Relaxed structures from a DFT study of these cases:
- an O vacancy with added N near the interface of amorphous Al2O3 on amorphous InGaZn4O7
- an O vacancy near the interface of amorphous Al2O3 on amorphous InGaZn4O7

They can include metastable forms and reference structures, such as a clean host or a free molecule. Learned potentials proposed many of the starting structures, and made any amorphous part.

A periodic cell (Al52Ga11In11NO154Zn44, net moment 1 μB), relaxed in r2SCAN:
273
Lattice="11 0 0 0 11 0 0 0 25.5228" pbc="T T T"
O 2.169 0.318 0.008
Al 3.613 1.348 0.065
Zn 3.558 4.39 0.057
Zn 0.547 1.325 0.222
O 5.512 3.888 0.183
O 8.554 7.745 0.182
Al 10.676 4.572 0.363
Zn 2.237 6.967 0.398
Zn 5.081 8.628 0.394
Ga 6.637 0.494 0.525
Zn 10.51 7.899 0.454
O 6.995 9.723 0.593
In 7.554 5.806 0.676
O 3.201 8.838 0.805
Zn 8.613 2.294 1.44
O 6.004 7.189 1.442
O 2.986 5.594 1.454
O 3.95 1.865 1.722
O 10.419 1.548 1.85
O 6.868 1.358 2.133
O 7.757 3.975 2.078
O 0.87 7.594 2.103
In 7.745 8.443 2.132
O 10.849 4.463 2.154
In 5.696 3.188 2.289
Zn 4.457 6.509 2.4
Zn 1.35 5.691 2.6
O 8.691 6.591 2.577
Zn 2.361 8.889 2.649
Zn 10.727 10.885 2.816
O 9.541 9.355 2.961
Ga 3.049 0.943 3.071
O 1.674 10.669 3.053
Zn 0.333 2.767 3.181
O 4.866 4.868 3.339
Zn 10.482 7.674 3.544
O 3.794 7.899 3.638
In 8.947 4.809 3.652
O 6.951 9.576 3.662
O 2.16 2.423 3.821
O 4.405 10.972 3.834
Zn 6.312 0.612 3.863
O 5.489 2.502 4.398
O 1.952 5.452 4.462
Zn 5.267 8.943 4.455
Ga 8.649 10.007 4.61
O 10.203 3.354 4.721
In 3.427 3.832 4.689
O 10.287 0.153 4.805
Zn 5.741 5.741 4.846
O 0.925 8.36 4.861
O 9.961 6.289 5.051
Zn 2.608 7.289 5.094
Zn 1.018 10.305 5.249
O 7.567 5.006 5.287
O 7.674 0.431 5.362
O 6.357 7.375 5.576
Zn 4.312 0.52 5.711
In 0.383 4.809 5.767
O 8.927 8.627 5.799
Zn 9.445 1.567 5.92
Ga 8.132 6.853 5.922
O 4.655 4.651 6.111
O 2.459 0.233 6.188
In 6.463 3.229 6.189
O 5.078 9.752 6.218
In 10.754 7.93 6.617
O 1.854 3.57 6.664
O 3.275 7.719 6.847
Zn 6.662 10.79 6.922
Zn 1.545 1.641 7.03
O 5.416 1.451 7.051
O 8.217 2.461 7.147
Zn 5.37 8.147 7.256
O 0.596 6.151 7.443
O 0.782 9.501 7.446
Zn 2.842 9.593 7.415
O 10.729 1.478 7.595
O 8.765 6.886 7.739
Zn 4.701 5.108 7.993
O 6.268 4.027 8.221
Zn 2.366 6.783 8.239
O 6.782 9.604 8.438
Zn 9.726 2.861 8.541
Ga 2.002 3.823 8.528
O 5.619 6.748 8.538
Zn 4.256 1.171 8.583
Zn 0.071 10.836 8.642
Zn 7.011 2.33 8.789
O 2.585 2.105 8.895
Zn 7.323 5.613 8.855
O 3.87 10.287 8.93
Zn 10.269 5.712 8.957
O 3.136 5.115 9.137
In 8.374 8.496 9.17
O 8.814 4.461 9.341
O 0.421 3.993 9.418
O 9.545 10.131 9.7
O 5.708 1.379 9.939
O 2.371 7.723 9.862
O 8.583 2.03 10.068
Zn 5.721 10.219 10.08
O 10.446 7.138 10.258
O 1.185 10.961 10.259
O 7.548 7.058 10.427
Zn 5.543 7.268 10.394
In 2.866 9.598 10.698
Ga 8.585 0.364 10.825
In 2.159 1.688 10.987
Ga 8.44 3.662 11.101
Ga 1.089 7.26 11.067
Zn 3.484 5.099 11.223
O 4.79 8.831 11.249
O 6.62 3.888 11.344
Ga 5.423 2.463 11.39
Zn 0.431 4.385 11.375
Zn 10.81 9.979 11.421
O 7.203 10.348 11.351
O 3.719 3.176 11.515
Zn 8.995 6.931 11.744
O 3.494 0.302 11.831
O 9.623 4.916 11.834
O 4.964 6.123 11.934
O 1.719 5.757 12.038
O 1.215 8.807 12.055
O 9.796 0.417 12.195
O 0.741 2.654 12.175
O 9.41 8.632 12.647
Zn 6.485 5.285 12.768
O 8.46 2.624 12.883
Zn 4.777 7.824 12.973
Zn 7.765 9.583 13.03
O 5.642 1.619 13.13
Ga 10.195 1.977 13.146
Al 4.137 0.517 13.429
O 8.017 6.209 13.606
Zn 10.995 8.596 13.723
Zn 9.68 5.248 13.781
O 3.062 7.48 13.867
Al 2.002 6.054 14.005
Ga 7.117 2.416 14.114
Zn 4.316 3.252 14.065
O 6.375 8.314 14.108
Zn 1.59 2.667 14.157
O 2.724 4.411 14.226
O 0.206 6.629 14.181
O 3.212 1.642 14.315
O 6.189 4.068 14.337
O 4.254 9.955 14.331
O 0.237 1.213 14.411
O 10.511 3.687 14.407
O 7.207 10.65 14.601
Al 2.921 8.854 14.946
N 1.2 9.575 14.896
Al 7.601 7.293 14.964
Al 5.809 9.745 15.252
Al 0.309 0.039 15.637
O 7.779 1.899 15.78
O 9.094 7.799 15.828
Al 8.08 0.189 16.006
O 4.341 5.693 16.014
O 1.797 6.012 15.959
Al 0.155 6.727 16.009
O 9.661 10.439 16
Al 10.754 3.778 16.124
Al 2.95 4.447 16.141
Al 5.893 4.778 16.058
O 4.584 3.249 16.156
O 6.819 6.381 16.227
O 1.488 3.257 16.266
O 5.325 0.154 16.558
O 10.104 5.423 16.592
O 3.234 8.374 16.608
O 6.407 8.91 16.709
O 7.385 4.164 16.999
O 0.358 8.225 17.026
Al 9.727 8.964 16.973
Al 4.826 1.783 17.1
O 0.8 0.593 17.153
O 9.832 2.886 17.261
Al 3.521 6.491 17.421
Al 7.946 2.539 17.541
Al 1.606 2.022 17.56
Al 8.553 5.366 17.553
O 7.711 0.036 17.758
Al 6.423 7.456 17.797
Al 1.945 8.646 17.823
O 3.272 1.527 17.934
O 3.05 4.734 17.932
Al 6.068 10.248 17.992
O 6.148 2.336 18.208
O 5.032 6.54 18.442
O 7.787 6.607 18.572
O 2.417 7.194 18.639
O 9.466 9.422 18.673
O 2.213 10.034 18.83
O 1.088 2.965 18.951
O 8.772 1.911 19.115
Al 10.186 3.078 19.119
O 9.171 4.585 19.113
O 5.955 8.815 19.079
Al 8.929 0.146 19.249
O 5.077 0.133 19.338
Al 3.319 0.343 19.254
Al 2.501 4.201 19.497
Al 5.731 3.096 19.725
O 3.932 3.107 20.108
O 6.451 4.688 20.067
O 1.123 5.306 20.091
Al 5.188 5.927 20.092
Al 9.988 8.505 20.078
Al 8.176 5.625 20.167
O 0.716 8.41 20.153
O 10.662 0.251 20.274
Al 2.009 6.968 20.349
Al 1.17 10.143 20.423
O 9.327 6.994 20.485
O 3.563 5.578 20.646
Al 5.028 8.642 20.582
O 7.747 10.801 20.571
O 2.436 0.417 20.794
Al 6.095 0.343 20.873
O 10.518 3.029 20.96
O 3.297 8.339 20.993
O 5.897 2.068 21.155
O 5.848 7.157 21.2
Al 0.559 4.361 21.438
Al 10.732 1.427 21.683
O 9.514 9.187 21.662
O 5.292 9.981 21.676
Al 4.247 2.63 21.853
O 8.363 5.544 22.043
O 2.179 3.759 22.057
O 1.825 6.643 22.159
Al 9.022 7.292 22.21
Al 8.395 10.481 22.243
O 0.944 10.062 22.371
O 9.225 1.125 22.54
Al 3.276 5.334 22.522
Al 2.341 0.313 22.59
O 3.952 1.144 22.776
O 4.706 4.081 22.824
Al 2.964 8.069 22.769
O 1.06 1.611 22.947
O 6.828 0.32 23.014
O 10.78 4.809 22.983
O 7.623 7.937 23.02
Al 5.966 7.216 23.097
O 4.203 6.826 23.173
O 10.43 7.49 23.296
O 7.543 3.373 23.413
Al 8.948 4.574 23.357
Al 10.609 9.308 23.39
Al 5.061 10.564 23.402
O 3.248 9.845 23.507
Al 7.892 1.655 23.57
Al 0.814 6.353 23.68
Al 1.638 3.257 23.788
O 8.956 9.944 23.913
Al 6.03 4.213 24.012
O 2.272 5.085 24.105
O 5.744 8.863 24.11
O 6.527 5.876 24.222
O 1.934 7.861 24.252
Al 7.692 8.884 24.571
O 3.02 2.732 24.771
Al 2.115 9.567 25.035
O 5.04 0.412 25.1
O 0.39 3.152 25.124
O 9.067 4.725 25.141
O 0.29 9.537 25.105
O 8.013 1.469 25.296
O 0.335 6.14 25.447

A periodic cell (Al52Ga11In11NO154Zn44, charge +1), relaxed in r2SCAN:
273
Lattice="11 0 0 0 11 0 0 0 25.5228" pbc="T T T"
O 2.176 0.316 0.03
Al 3.617 1.349 0.067
Zn 3.564 4.388 0.056
Zn 0.553 1.329 0.212
O 5.516 3.89 0.184
O 8.56 7.75 0.189
Al 10.682 4.577 0.366
Zn 2.256 6.954 0.379
Zn 10.519 7.9 0.443
Zn 5.09 8.633 0.398
Ga 6.643 0.5 0.523
O 7.001 9.728 0.599
In 7.559 5.815 0.673
O 3.208 8.833 0.806
Zn 8.618 2.307 1.429
O 2.994 5.594 1.458
O 6.016 7.196 1.456
O 3.957 1.87 1.725
O 10.424 1.557 1.849
O 6.875 1.365 2.132
O 7.762 3.988 2.079
O 0.875 7.599 2.108
In 7.753 8.453 2.136
O 10.853 4.471 2.161
In 5.705 3.194 2.284
Zn 4.464 6.51 2.399
Zn 1.357 5.7 2.598
O 8.71 6.609 2.596
Zn 2.368 8.883 2.639
Zn 10.717 10.894 2.798
O 9.548 9.361 2.98
Ga 3.055 0.948 3.067
O 1.677 10.669 3.067
Zn 0.334 2.774 3.183
O 4.874 4.87 3.348
Zn 10.484 7.667 3.534
O 3.804 7.9 3.646
In 8.95 4.817 3.653
O 6.963 9.589 3.678
O 2.161 2.421 3.83
O 4.407 10.976 3.844
Zn 6.323 0.615 3.857
O 5.499 2.495 4.398
Zn 5.274 8.948 4.448
O 1.957 5.465 4.47
Ga 8.667 10.01 4.624
O 10.204 3.363 4.731
In 3.426 3.842 4.679
O 10.3 0.163 4.808
Zn 5.742 5.755 4.852
O 0.944 8.373 4.865
O 9.961 6.308 5.07
Zn 2.624 7.299 5.106
Zn 1.064 10.328 5.162
O 7.568 5.015 5.29
O 7.691 0.441 5.376
O 6.358 7.383 5.601
Zn 4.312 0.53 5.713
In 0.385 4.823 5.77
O 8.923 8.646 5.842
Zn 9.446 1.571 5.922
Ga 8.139 6.858 5.934
O 4.658 4.647 6.111
O 2.457 0.229 6.193
In 6.464 3.238 6.175
O 5.083 9.76 6.214
In 10.77 7.955 6.606
O 1.846 3.57 6.666
O 3.297 7.728 6.871
Zn 6.666 10.792 6.919
Zn 1.527 1.643 7.01
O 5.419 1.453 7.059
O 8.212 2.47 7.151
Zn 5.371 8.166 7.27
O 0.598 6.17 7.449
Zn 2.818 9.601 7.429
O 0.8 9.471 7.516
O 10.717 1.475 7.597
O 8.744 6.867 7.759
Zn 4.692 5.105 7.988
O 6.271 4.033 8.22
Zn 2.357 6.793 8.253
O 6.745 9.57 8.425
Zn 9.729 2.869 8.547
Ga 1.998 3.819 8.526
O 5.617 6.742 8.537
Zn 4.246 1.177 8.584
Zn 0.062 10.836 8.643
Zn 7.002 2.328 8.781
O 2.568 2.095 8.896
Zn 7.32 5.611 8.857
Zn 10.263 5.724 8.949
O 3.866 10.288 8.94
O 3.131 5.115 9.135
In 8.362 8.487 9.167
O 0.41 3.997 9.407
O 8.81 4.466 9.351
O 9.525 10.128 9.69
O 5.706 1.378 9.936
O 2.368 7.717 9.892
O 8.574 2.028 10.06
Zn 5.699 10.213 10.075
O 10.439 7.13 10.282
O 1.168 10.95 10.277
O 7.539 7.053 10.432
Zn 5.533 7.256 10.398
In 2.859 9.595 10.708
Ga 8.565 0.361 10.809
In 2.156 1.684 10.988
Ga 8.428 3.653 11.105
Ga 1.08 7.251 11.089
Zn 3.479 5.093 11.225
O 4.786 8.824 11.25
O 6.61 3.886 11.343
O 7.19 10.331 11.329
Ga 5.415 2.46 11.39
Zn 0.424 4.379 11.362
Zn 10.79 9.975 11.422
O 3.711 3.17 11.503
O 3.491 0.296 11.83
O 9.619 4.896 11.841
Zn 8.984 6.914 11.751
O 4.96 6.119 11.935
O 1.714 5.743 12.038
O 1.189 8.813 12.077
O 9.766 0.405 12.189
O 0.73 2.648 12.167
O 9.396 8.638 12.642
Zn 6.482 5.28 12.771
O 8.454 2.614 12.88
Zn 4.773 7.816 12.981
Zn 7.739 9.585 13.023
O 5.636 1.616 13.127
Ga 10.191 1.965 13.131
Al 4.134 0.511 13.43
O 8.028 6.205 13.599
Zn 10.96 8.582 13.739
Zn 9.676 5.206 13.786
O 3.044 7.476 13.852
Al 1.992 6.043 14
Ga 7.112 2.409 14.116
Zn 4.32 3.246 14.077
O 6.376 8.309 14.104
Zn 1.592 2.665 14.153
O 2.725 4.404 14.219
O 0.182 6.608 14.154
O 3.21 1.638 14.315
O 6.191 4.067 14.336
O 4.245 9.946 14.329
O 0.273 1.147 14.352
O 10.511 3.63 14.412
O 7.193 10.653 14.593
Al 2.906 8.845 14.936
N 1.16 9.53 14.917
Al 7.607 7.289 14.961
Al 5.801 9.741 15.258
Al 0.297 0.017 15.627
O 7.778 1.897 15.778
O 9.121 7.791 15.808
O 1.771 6.003 15.935
Al 8.061 0.186 16.006
O 4.336 5.695 16.01
Al 0.131 6.729 15.986
O 9.646 10.438 15.991
Al 10.757 3.773 16.133
Al 2.943 4.452 16.136
Al 5.892 4.777 16.061
O 4.585 3.249 16.156
O 6.823 6.38 16.222
O 1.488 3.248 16.256
O 5.327 0.149 16.558
O 10.091 5.413 16.569
O 3.232 8.377 16.597
O 6.433 8.912 16.706
O 7.384 4.16 16.998
O 0.362 8.235 17.009
Al 9.718 8.966 16.971
O 0.792 0.606 17.127
Al 4.83 1.782 17.101
O 9.835 2.874 17.263
Al 3.535 6.483 17.433
Al 7.944 2.533 17.546
Al 1.615 2.026 17.56
Al 8.55 5.359 17.554
O 7.712 0.044 17.761
Al 6.43 7.457 17.8
Al 1.951 8.647 17.823
O 3.273 1.521 17.929
O 3.041 4.736 17.925
Al 6.072 10.25 17.999
O 6.148 2.334 18.208
O 5.045 6.529 18.44
O 7.798 6.612 18.566
O 2.425 7.197 18.635
O 9.466 9.421 18.668
O 2.203 10.051 18.811
O 1.09 2.965 18.946
O 8.769 1.915 19.122
Al 10.188 3.077 19.125
O 9.178 4.586 19.108
O 5.947 8.811 19.072
O 5.081 0.133 19.341
Al 8.93 0.15 19.256
Al 3.325 0.344 19.256
Al 2.506 4.204 19.499
Al 5.738 3.097 19.727
O 3.936 3.11 20.103
O 6.461 4.689 20.066
O 1.127 5.308 20.088
Al 5.197 5.926 20.098
O 0.719 8.414 20.136
Al 9.988 8.506 20.077
Al 8.184 5.625 20.169
O 10.662 0.255 20.268
Al 2.012 6.969 20.348
Al 1.168 10.146 20.421
O 9.332 6.994 20.486
O 3.567 5.581 20.642
Al 5.029 8.643 20.584
O 7.746 10.797 20.57
O 2.438 0.414 20.79
Al 6.098 0.346 20.884
O 10.524 3.032 20.961
O 3.296 8.344 20.987
O 5.9 2.072 21.157
O 5.853 7.16 21.2
Al 0.564 4.365 21.439
Al 10.735 1.429 21.685
O 9.518 9.188 21.661
O 5.292 9.98 21.678
Al 4.25 2.635 21.853
O 8.369 5.545 22.044
O 2.184 3.763 22.057
O 1.827 6.647 22.157
Al 9.025 7.294 22.212
Al 8.397 10.48 22.244
O 0.947 10.063 22.364
O 9.226 1.125 22.537
Al 3.281 5.339 22.523
Al 2.346 0.314 22.586
O 3.955 1.146 22.773
O 4.71 4.086 22.823
Al 2.964 8.075 22.766
O 1.064 1.611 22.949
O 6.829 0.323 23.009
O 10.787 4.812 22.985
O 7.628 7.939 23.023
Al 5.969 7.221 23.099
O 4.205 6.834 23.169
O 10.432 7.494 23.3
O 7.548 3.378 23.415
Al 8.954 4.576 23.358
Al 10.613 9.312 23.389
Al 5.063 10.566 23.404
O 3.249 9.851 23.51
Al 7.894 1.659 23.566
Al 0.815 6.355 23.678
Al 1.642 3.261 23.788
O 8.96 9.947 23.913
Al 6.035 4.217 24.012
O 2.279 5.091 24.107
O 5.75 8.868 24.114
O 6.526 5.881 24.226
O 1.936 7.865 24.25
Al 7.697 8.888 24.573
O 3.021 2.732 24.772
Al 2.12 9.569 25.038
O 5.045 0.416 25.101
O 0.395 3.157 25.125
O 9.072 4.73 25.145
O 0.295 9.544 25.105
O 8.018 1.473 25.293
O 0.344 6.143 25.45

A periodic cell (Al52Ga11In11NO154Zn44, charge +1), relaxed in HSE06:
273
Lattice="11 0 0 0 11 0 0 0 25.5228" pbc="T T T"
Al 3.625 1.359 0.017
Zn 3.572 4.4 0.036
Zn 0.564 1.359 0.179
O 5.521 3.898 0.153
O 8.566 7.766 0.159
Al 10.693 4.599 0.328
Zn 2.235 6.987 0.363
Zn 10.519 7.915 0.43
Zn 5.093 8.638 0.367
Ga 6.642 0.501 0.493
O 7.005 9.733 0.56
In 7.575 5.828 0.662
O 3.203 8.853 0.763
Zn 8.618 2.3 1.395
O 2.999 5.622 1.415
O 6.012 7.207 1.409
O 3.963 1.868 1.675
O 10.436 1.565 1.81
O 6.872 1.364 2.093
O 7.777 3.981 2.05
O 10.877 4.488 2.109
O 0.876 7.609 2.089
In 7.75 8.452 2.1
In 5.729 3.202 2.255
Zn 4.465 6.527 2.374
O 8.652 6.584 2.535
Zn 1.371 5.705 2.571
Zn 2.379 8.905 2.607
Zn 10.704 10.904 2.771
O 9.543 9.355 2.937
Ga 3.065 0.973 3.033
O 1.681 10.694 3.028
Zn 0.336 2.803 3.151
O 4.879 4.879 3.297
Zn 10.506 7.703 3.54
In 8.944 4.829 3.63
O 3.799 7.916 3.62
O 6.962 9.582 3.625
O 4.4 0.021 3.837
Zn 6.311 0.646 3.847
O 2.184 2.453 3.785
O 5.55 2.544 4.35
O 1.964 5.47 4.446
Zn 5.299 8.938 4.436
In 3.445 3.865 4.621
Ga 8.645 10.002 4.585
O 10.217 3.409 4.681
O 10.277 0.16 4.767
Zn 5.767 5.718 4.825
O 0.94 8.396 4.867
O 9.97 6.318 5.012
Zn 2.621 7.315 5.089
Zn 1.05 10.349 5.109
O 7.671 0.412 5.35
O 7.589 5.019 5.277
O 6.353 7.369 5.554
Zn 4.248 0.464 5.723
In 0.39 4.84 5.737
O 8.931 8.629 5.781
Zn 9.41 1.524 5.932
Ga 8.131 6.862 5.902
O 4.642 4.643 6.073
O 2.392 0.21 6.212
In 6.443 3.222 6.172
O 5.075 9.734 6.195
In 10.756 7.953 6.589
O 1.795 3.575 6.676
O 3.24 7.715 6.872
Zn 6.625 10.796 6.9
O 5.365 1.452 7.016
Zn 1.496 1.655 7.027
O 8.179 2.45 7.134
Zn 5.314 8.118 7.219
O 0.553 6.165 7.428
Zn 2.76 9.583 7.453
O 10.688 1.443 7.606
O 0.758 9.406 7.584
O 8.727 6.897 7.73
Zn 4.675 5.123 7.958
O 6.241 4.036 8.185
Zn 2.298 6.814 8.277
O 6.771 9.652 8.447
Zn 9.69 2.852 8.529
Ga 1.967 3.831 8.524
O 5.602 6.755 8.534
Zn 4.221 1.184 8.565
Zn 0.035 10.812 8.661
Zn 6.973 2.351 8.784
Zn 7.307 5.619 8.815
O 2.547 2.115 8.909
O 3.833 10.299 8.937
Zn 10.246 5.724 8.965
O 3.11 5.122 9.114
In 8.32 8.499 9.126
O 8.784 4.458 9.332
O 0.392 4.002 9.417
O 9.505 10.096 9.723
O 5.663 1.401 9.927
O 2.352 7.731 9.928
O 8.549 2.02 10.062
Zn 5.689 10.235 10.065
O 10.457 7.095 10.326
O 1.173 10.947 10.284
O 7.541 7.083 10.416
Zn 5.537 7.276 10.392
In 2.854 9.61 10.703
Ga 8.546 0.352 10.807
In 2.145 1.68 10.987
Ga 8.416 3.644 11.08
Ga 1.083 7.261 11.133
Zn 3.483 5.087 11.195
O 4.765 8.835 11.256
Ga 5.393 2.446 11.399
O 6.608 3.854 11.376
Zn 0.41 4.372 11.366
Zn 10.79 9.978 11.415
O 7.136 10.408 11.367
O 3.696 3.164 11.525
Zn 8.974 6.927 11.741
O 9.594 4.875 11.826
O 3.444 0.291 11.878
O 4.953 6.123 11.931
O 1.725 5.731 12.043
O 1.155 8.81 12.149
O 9.749 0.394 12.18
O 0.729 2.638 12.179
O 9.313 8.614 12.715
Zn 6.461 5.27 12.771
O 8.475 2.614 12.919
Zn 4.74 7.817 12.964
Zn 7.696 9.616 13.016
O 5.607 1.624 13.146
Ga 10.204 1.915 13.14
Al 4.111 0.505 13.463
O 8.011 6.171 13.63
Zn 10.92 8.532 13.722
Zn 9.612 5.093 13.756
O 3.007 7.474 13.864
Al 1.969 6.018 13.972
Ga 7.1 2.415 14.108
Zn 4.305 3.236 14.092
O 0.15 6.547 14.085
O 6.345 8.295 14.139
Zn 1.583 2.633 14.163
O 2.712 4.4 14.247
O 0.323 1.046 14.301
O 6.174 4.065 14.348
O 3.214 1.625 14.379
O 10.521 3.593 14.446
O 4.177 9.934 14.392
O 7.125 10.664 14.596
Al 7.612 7.281 14.953
Al 2.896 8.77 15.007
N 1.011 9.273 15.309
Al 5.776 9.711 15.278
Al 0.258 0.032 15.648
O 7.736 1.907 15.794
O 9.228 7.737 15.831
O 1.727 6.05 15.915
Al 0.057 6.705 15.867
O 9.582 10.476 15.938
Al 7.974 0.2 16.012
O 4.324 5.701 16.015
Al 2.935 4.457 16.136
Al 5.884 4.78 16.06
O 4.588 3.264 16.18
Al 10.768 3.78 16.152
O 6.823 6.399 16.228
O 1.49 3.252 16.275
O 5.347 0.142 16.59
O 10.102 5.419 16.601
O 3.362 8.368 16.64
O 0.558 8.541 16.623
O 6.527 8.933 16.712
Al 9.678 9.037 16.911
O 7.381 4.178 16.999
O 0.776 0.61 17.134
Al 4.839 1.789 17.105
O 9.825 2.898 17.271
Al 3.536 6.476 17.442
Al 7.947 2.555 17.544
Al 1.613 2.019 17.564
Al 8.551 5.357 17.569
O 7.742 0.036 17.781
Al 6.429 7.465 17.795
Al 2.091 8.721 17.822
O 3.28 1.529 17.929
O 3.023 4.755 17.923
Al 6.098 10.269 18.026
O 6.16 2.344 18.207
O 5.034 6.548 18.444
O 7.791 6.616 18.566
O 2.347 7.204 18.578
O 9.546 9.401 18.613
O 2.265 10.089 18.826
O 1.093 2.966 18.945
O 8.773 1.928 19.117
Al 10.188 3.089 19.123
O 9.171 4.595 19.117
O 5.928 8.817 19.052
Al 8.955 0.172 19.251
Al 3.363 0.398 19.288
O 5.112 0.161 19.361
Al 2.503 4.204 19.498
Al 5.746 3.103 19.723
O 3.943 3.108 20.094
O 6.457 4.699 20.055
O 1.124 5.316 20.069
Al 5.198 5.933 20.092
O 0.735 8.443 20.101
Al 10.007 8.518 20.067
O 10.665 0.263 20.243
Al 8.18 5.642 20.166
Al 2.011 6.971 20.322
Al 1.18 10.17 20.416
O 9.336 7.014 20.465
O 7.764 10.788 20.547
O 3.561 5.588 20.611
Al 5.034 8.648 20.571
O 2.432 0.446 20.789
Al 6.129 0.36 20.918
O 10.53 3.039 20.95
O 3.301 8.338 20.947
O 5.913 2.091 21.154
O 5.861 7.169 21.179
Al 0.564 4.377 21.423
O 9.532 9.201 21.635
Al 10.747 1.437 21.67
O 5.292 9.982 21.66
Al 4.263 2.647 21.846
O 2.187 3.779 22.025
O 8.373 5.567 22.024
O 1.831 6.658 22.123
Al 9.031 7.31 22.191
Al 8.416 10.488 22.222
O 0.941 10.095 22.342
O 9.234 1.132 22.51
Al 3.28 5.348 22.498
Al 2.345 0.337 22.584
Al 2.973 8.076 22.732
O 3.961 1.155 22.754
O 4.715 4.102 22.803
O 6.834 0.338 22.944
O 1.068 1.634 22.925
O 10.783 4.833 22.955
O 7.633 7.957 22.993
O 4.213 6.84 23.132
Al 5.978 7.23 23.078
Al 8.955 4.6 23.341
O 10.442 7.508 23.262
O 7.558 3.394 23.389
Al 10.622 9.32 23.372
Al 5.058 10.558 23.382
Al 7.896 1.673 23.528
O 3.251 9.853 23.464
Al 0.823 6.37 23.648
Al 1.65 3.286 23.761
O 8.966 9.956 23.884
Al 6.044 4.233 23.993
O 2.279 5.104 24.07
O 5.752 8.874 24.08
O 6.541 5.894 24.202
O 1.944 7.877 24.206
Al 7.705 8.895 24.548
O 3.024 2.75 24.74
Al 2.123 9.579 24.994
O 5.051 0.418 25.06
O 0.4 3.183 25.084
O 9.079 4.752 25.118
O 0.303 9.545 25.073
O 8.005 1.474 25.248
O 0.347 6.166 25.411
O 2.178 0.334 25.468
